Relaxed surfaces of TeLiI2Bi (P3m1)

Miller indices refer to the conventional cell with roughly a = 4.4 Å, c = 10.7 Å. A slab's termination, or an adsorbate's site, needn't be the most stable one. Unless it was free, the lattice is the bulk crystal's, which may come from another functional.

A (0001) slab (1 Bi, 2 I, 1 Li and 1 Te atoms), relaxed in r2SCAN+rVV10 with the first atom held:
5
Lattice="4.4374 0 0 -2.2187 3.8429 0 0 0 21.7525" pbc="T T F"
Te 0 0 10.896
I 2.219 1.281 7.196
Bi 0 2.562 9.242
Li 0 0 14.01
I 0 2.562 14.455

A (11-20) slab (6 Bi, 12 I, 6 Li and 6 Te atoms), relaxed in r2SCAN+rVV10 with the first 10 atoms held:
30
Lattice="7.6858 0 0 0 10.6709 0 0 0 25.5535" pbc="T T F"
Li 0 2.984 11.667
I 2.562 3.623 11.667
I 5.124 7.001 11.667
Bi 2.562 9.002 11.667
Te 0 10.668 11.667
Li 3.843 2.984 13.886
I 6.405 3.623 13.886
I 1.281 7.001 13.886
Bi 6.405 9.002 13.886
Te 3.843 10.668 13.886
I 3.194 2.532 6.813
I 5.088 7.683 6.873
Te 7.562 0.334 7.429
Bi 2.63 10.064 7.363
Li 0.77 2.827 8.066
I 1.6 7.493 8.809
Bi 6.418 9.021 9.268
Li 4.13 3.161 9.441
I 6.631 4.137 9.43
Te 4.039 0.192 9.821
Te 0.197 0.192 15.733
Li 0.287 3.161 16.112
I 2.788 4.137 16.123
Bi 2.575 9.021 16.286
I 5.443 7.493 16.745
Li 4.613 2.827 17.488
Te 3.719 0.334 18.124
Bi 6.473 10.064 18.19
I 7.037 2.532 18.741
I 1.245 7.683 18.68

A (0001) slab (1 Bi, 2 I, 1 Li and 1 Te atoms), relaxed in r2SCAN+rVV10 with the first atom held:
5
Lattice="4.4374 0 0 -2.2187 3.8429 0 0 0 22.144" pbc="T T F"
I 2.219 1.281 11.248
I 0 2.562 7.713
Li 0 0 8.177
Bi 0 2.562 13.295
Te 0 0 14.955

A (10-13) slab (6 Bi, 12 I, 6 Li and 6 Te atoms), relaxed in r2SCAN+rVV10 with the first 15 atoms held:
30
Lattice="4.4374 0 0 2.2187 15.7092 0 0 0 31.9937" pbc="T T F"
I 2.219 12.944 12.451
Li 2.219 6.455 12.983
Bi 4.437 15.244 13.049
Te 4.437 1.606 13.401
I 4.437 5.949 14.322
I 4.437 10.124 15.061
Li 4.437 3.635 15.593
Bi 2.219 12.423 15.66
Te 4.437 14.495 16.012
I 2.219 3.129 16.933
I 2.219 7.304 17.672
Li 2.219 0.814 18.204
Bi 4.437 9.603 18.27
Te 2.219 11.674 18.622
I 4.437 0.309 19.543
I 4.437 2.627 7.233
Bi 2.219 5.092 7.879
Te 4.437 7.055 7.901
I 4.437 15.672 9.797
Bi 4.437 2.249 10.394
Li 4.437 8.228 10.367
Te 2.219 4.341 10.752
I 2.219 8.801 11.645
I 4.437 4.761 20.9
Bi 2.219 6.992 21.002
Te 4.437 9.078 21.073
Li 2.219 13.771 21.243
I 4.437 12.759 22.59
Li 4.437 10.095 23.627
I 2.219 8.1 24.021

A (10-10) slab (4 Bi, 8 I, 4 Li and 4 Te atoms), relaxed in r2SCAN+rVV10 with the first 7 atoms held:
20
Lattice="4.4374 0 0 0 10.6709 0 0 0 28.5507" pbc="T T F"
I 0 3.623 12.354
Bi 0 9.002 12.354
I 2.219 7.001 13.635
Li 0 2.984 14.916
Te 0 10.668 14.916
I 2.219 3.623 16.197
Bi 2.219 9.002 16.197
Te 0 0.505 7.682
I 2.219 3.877 8.627
Bi 2.219 9.49 8.632
Li 0 2.691 9.557
I 0 7.08 9.885
Li 2.219 4.946 11.142
Te 2.219 0.117 11.277
I 0 7.462 18.202
Te 2.219 0.369 18.256
Li 2.219 3.107 18.947
Bi 0 10.057 20.086
I 0 2.504 20.681
I 2.219 9.058 22.095
